Relaxed structures: Pmc21 AlGaN2(110) [wurtzite (10-10)] on Pnma SrIn2O4(001)

2 cells of AlGaN2(110) on 2 of SrIn2O4(001), with [1-10] along [010]; the film is strained by +4.3% and −3.4% in the plane and −0.5% along its normal. The learned potential PET-MAD placed the film on the substrate, for up to three pairs of terminations. DFT then relaxed up to 6 Å on each side of the interface, with the rest of the substrate held and the rest of the film rigid, and the same atoms of each slab alone.

The interface (28 Al, 28 Ga, 32 In, 56 N, 64 O and 16 Sr atoms), relaxed in r2SCAN+rVV10:
224
Lattice="6.5497 0 0 0 9.8291 0 0 0 56" pbc="T T F"
O 0.82 9.706 7.604
O 4.095 9.706 7.604
O 2.455 2.833 8.209
O 5.73 2.833 8.209
Sr 0.819 7.48 8.346
Sr 4.093 7.48 8.346
In 2.457 0.716 8.585
In 5.732 0.716 8.585
In 0.818 3.998 8.712
In 4.092 3.998 8.712
O 2.455 5.585 8.802
O 5.729 5.585 8.802
O 2.455 8.479 9.815
O 5.73 8.479 9.815
O 0.819 1.156 10.197
O 4.094 1.156 10.197
O 0.818 4.183 10.812
O 4.093 4.183 10.812
In 2.455 5.619 11.185
In 5.73 5.619 11.185
In 0.819 9.052 11.182
In 4.094 9.052 11.182
Sr 2.456 2.369 11.654
Sr 5.731 2.369 11.654
O 0.818 6.917 11.829
O 4.093 6.917 11.829
O 2.456 9.587 12.468
O 5.731 9.587 12.468
O 2.456 4.694 13.178
O 5.731 4.694 13.178
O 0.819 2.033 13.756
O 4.093 2.033 13.756
Sr 2.456 7.315 13.924
Sr 5.731 7.315 13.924
In 2.456 0.687 14.4
In 5.731 0.687 14.4
In 0.819 4.116 14.457
In 4.093 4.116 14.457
O 0.819 9.035 14.82
O 4.093 9.035 14.82
O 0.819 6.108 15.44
O 4.093 6.108 15.44
O 2.456 3.721 15.922
O 5.731 3.721 15.922
O 2.456 0.794 16.542
O 5.731 0.794 16.542
In 2.456 5.713 16.905
In 5.731 5.713 16.905
In 0.819 9.142 16.962
In 4.093 9.142 16.962
Sr 0.819 2.514 17.438
Sr 4.093 2.514 17.438
O 2.456 7.796 17.606
O 5.731 7.796 17.606
O 0.819 5.135 18.184
O 4.093 5.135 18.184
O 0.819 0.22 18.936
O 4.093 0.22 18.936
O 2.456 2.882 19.514
O 5.731 2.882 19.514
Sr 0.819 7.429 19.682
Sr 4.093 7.429 19.682
In 2.456 0.798 20.214
In 5.731 0.798 20.214
In 0.819 4.227 20.158
In 4.093 4.227 20.158
O 2.456 5.708 20.578
O 5.731 5.708 20.578
O 2.456 8.635 21.198
O 5.731 8.635 21.198
O 0.819 1.194 21.68
O 4.093 1.194 21.68
O 0.819 4.121 22.3
O 4.093 4.121 22.3
In 2.456 5.602 22.72
In 5.731 5.602 22.72
In 0.819 9.031 22.663
In 4.093 9.031 22.663
Sr 2.456 2.4 23.196
Sr 5.731 2.4 23.196
O 0.819 6.947 23.364
O 4.093 6.947 23.364
O 2.456 9.609 23.942
O 5.731 9.609 23.942
O 2.456 4.634 24.626
O 5.729 4.633 24.626
O 0.819 2 25.163
O 4.093 2.003 25.173
Sr 2.455 7.378 25.522
Sr 5.727 7.382 25.519
In 2.457 0.738 25.884
In 5.729 0.742 25.888
In 0.817 4.04 25.877
In 4.093 4.043 25.885
O 4.093 9.418 26.649
O 0.818 9.452 26.691
O 0.815 6.009 26.756
O 4.092 6.013 26.75
O 2.447 3.596 27.289
O 5.737 3.589 27.292
In 2.45 5.615 28.208
In 5.73 5.618 28.2
O 2.449 7.707 28.271
O 5.732 7.709 28.289
In 0.819 8.688 28.979
In 4.088 8.676 28.971
Sr 2.447 2.593 29.45
Sr 5.709 2.627 29.477
O 4.095 5.112 29.471
O 0.808 5.206 29.534
O 4.09 0.832 29.573
O 0.792 0.835 29.659
N 0.848 8.328 31.228
N 4.052 8.27 31.223
Al 0.815 5.108 31.331
Al 0.808 0.367 31.414
Ga 4.08 5.108 31.377
Ga 4.08 0.365 31.453
N 4.049 3.204 31.521
N 0.85 3.262 31.494
N 2.41 5.809 32.112
Al 2.436 7.696 32.075
Ga 5.737 7.696 32.07
N 2.409 0.907 32.234
N 5.76 5.746 32.164
N 5.755 0.847 32.274
Al 2.433 2.773 32.391
Ga 5.74 2.783 32.394
Ga 2.437 5.268 34.025
Al 5.726 5.271 34.035
N 2.411 8.185 33.97
N 5.757 8.242 34.006
Ga 2.437 0.286 34.067
Al 5.724 0.281 34.063
N 2.41 3.325 34.154
N 5.756 3.397 34.185
N 4.115 0.831 34.933
N 0.77 0.894 34.895
N 0.777 5.829 34.884
N 4.111 5.767 34.919
Al 0.804 7.694 34.897
Ga 4.089 7.7 34.901
Al 0.802 2.778 34.968
Ga 4.089 2.784 34.966
Ga 0.799 0.324 36.744
N 0.77 3.294 36.746
Ga 0.799 5.238 36.744
N 0.77 8.209 36.746
Al 4.081 0.326 36.753
N 4.118 3.365 36.788
Al 4.081 5.241 36.753
N 4.118 8.279 36.788
N 2.47 0.848 37.643
N 5.689 0.897 37.597
Ga 2.445 2.79 37.64
Al 5.715 2.775 37.636
N 2.47 5.763 37.643
N 5.689 5.811 37.597
Ga 2.445 7.704 37.64
Al 5.715 7.689 37.636
Al 2.441 0.326 39.459
Ga 5.709 0.324 39.451
N 5.679 3.294 39.452
N 2.478 3.365 39.495
Al 2.441 5.241 39.459
Ga 5.709 5.238 39.451
N 5.679 8.209 39.452
N 2.478 8.279 39.495
N 0.829 0.848 40.349
N 4.049 0.897 40.304
Ga 0.805 2.79 40.346
Al 4.074 2.775 40.343
N 0.829 5.763 40.349
N 4.049 5.811 40.304
Ga 0.805 7.704 40.346
Al 4.074 7.689 40.343
Al 0.801 0.326 42.166
Ga 4.069 0.324 42.158
N 4.039 3.294 42.159
N 0.837 3.365 42.201
Al 0.801 5.241 42.166
Ga 4.069 5.238 42.158
N 4.039 8.209 42.159
N 0.837 8.279 42.201
N 2.409 0.897 43.01
Al 2.434 2.775 43.05
N 2.409 5.811 43.01
Al 2.434 7.689 43.05
N 5.739 0.848 43.056
Ga 5.715 2.79 43.053
N 5.739 5.763 43.056
Ga 5.715 7.704 43.053
Ga 2.427 0.342 44.88
Al 5.716 0.336 44.877
N 2.405 3.305 44.871
N 5.741 3.368 44.907
Ga 2.427 5.256 44.88
Al 5.716 5.25 44.877
N 2.405 8.22 44.871
N 5.741 8.283 44.907
N 0.763 0.901 45.715
Al 0.793 2.77 45.71
Ga 4.079 2.768 45.705
N 0.763 5.816 45.715
Al 0.793 7.684 45.71
Ga 4.079 7.683 45.705
N 4.106 0.835 45.752
N 4.106 5.75 45.752
Al 4.085 0.337 47.636
N 0.764 3.325 47.565
N 4.104 3.376 47.618
Al 4.085 5.252 47.636
N 0.764 8.239 47.565
N 4.104 8.29 47.618
Ga 0.779 0.351 47.654
Ga 0.779 5.266 47.654
Ga 2.438 2.652 48.186
Al 5.704 2.655 48.189
Ga 2.438 7.567 48.186
Al 5.704 7.57 48.189
N 2.466 0.849 48.383
N 5.669 0.9 48.399
N 2.466 5.764 48.383
N 5.669 5.815 48.399

The strained slab of Pmc21 AlGaN2(110) [wurtzite (10-10)] alone (28 Al, 28 Ga and 56 N atoms), relaxed in r2SCAN+rVV10:
112
Lattice="6.5497 0 0 0 9.8291 0 0 0 30.24" pbc="T T F"
N 4.054 3.314 6.643
N 0.849 3.375 6.622
N 4.054 8.229 6.643
N 0.849 8.289 6.622
Al 0.813 0.214 6.827
Ga 4.078 0.205 6.819
Al 0.813 5.129 6.827
Ga 4.078 5.12 6.819
N 2.416 0.931 7.406
Al 2.433 2.806 7.381
Ga 5.742 2.816 7.363
N 2.416 5.846 7.406
Al 2.433 7.72 7.381
Ga 5.742 7.73 7.363
N 5.751 0.876 7.458
N 5.751 5.79 7.458
Ga 2.442 0.314 9.31
Al 5.722 0.318 9.306
N 2.412 3.298 9.273
N 5.758 3.366 9.306
Ga 2.442 5.228 9.31
Al 5.722 5.232 9.307
N 2.412 8.213 9.273
N 5.758 8.281 9.306
N 0.776 0.913 10.11
Al 0.801 2.793 10.14
Ga 4.094 2.802 10.138
N 0.776 5.827 10.11
Al 0.801 7.708 10.14
Ga 4.094 7.716 10.138
N 4.113 0.852 10.153
N 4.113 5.767 10.153
Ga 0.802 0.328 11.964
Al 4.084 0.33 11.973
N 0.773 3.298 11.966
N 4.121 3.369 12.008
Ga 0.802 5.242 11.964
Al 4.084 5.245 11.973
N 0.773 8.213 11.966
N 4.121 8.283 12.008
N 5.692 0.901 12.817
N 5.692 5.815 12.817
N 2.472 0.852 12.863
Ga 2.448 2.793 12.86
Al 5.718 2.779 12.856
N 2.472 5.767 12.863
Ga 2.448 7.708 12.86
Al 5.718 7.693 12.856
Al 2.444 0.33 14.68
Ga 5.712 0.328 14.671
N 5.682 3.298 14.673
N 2.48 3.369 14.715
Al 2.444 5.245 14.68
Ga 5.712 5.242 14.671
N 5.682 8.213 14.673
N 2.48 8.283 14.715
N 4.052 0.901 15.524
N 4.052 5.815 15.524
N 0.832 0.852 15.57
Ga 0.808 2.793 15.567
Al 4.077 2.779 15.563
N 0.832 5.767 15.57
Ga 0.808 7.708 15.567
Al 4.077 7.693 15.563
Al 0.803 0.33 17.386
Ga 4.072 0.328 17.378
N 4.042 3.298 17.379
N 0.84 3.369 17.421
Al 0.803 5.245 17.386
Ga 4.072 5.242 17.378
N 4.042 8.213 17.379
N 0.84 8.283 17.421
N 2.412 0.901 18.231
N 2.412 5.815 18.231
N 5.742 0.852 18.276
Al 2.437 2.779 18.27
Ga 5.717 2.793 18.273
N 5.742 5.767 18.276
Al 2.437 7.693 18.27
Ga 5.717 7.708 18.273
Ga 2.43 0.345 20.1
Al 5.719 0.34 20.098
N 2.408 3.309 20.091
N 5.744 3.372 20.127
Ga 2.43 5.26 20.1
Al 5.719 5.254 20.098
N 2.408 8.224 20.091
N 5.744 8.287 20.127
N 0.766 0.905 20.935
Al 0.796 2.774 20.93
Ga 4.082 2.772 20.925
N 0.766 5.82 20.935
Al 0.796 7.688 20.93
Ga 4.082 7.687 20.925
N 4.108 0.839 20.972
N 4.108 5.754 20.972
N 0.767 3.329 22.785
N 4.106 3.38 22.839
N 0.767 8.243 22.785
N 4.106 8.294 22.839
Al 4.088 0.341 22.856
Ga 0.781 0.355 22.874
Ga 0.781 5.27 22.874
Al 4.088 5.256 22.856
Ga 2.441 2.656 23.406
Al 5.707 2.659 23.409
Ga 2.441 7.571 23.406
Al 5.707 7.574 23.409
N 2.469 0.853 23.603
N 5.672 0.904 23.619
N 2.469 5.768 23.603
N 5.672 5.819 23.619
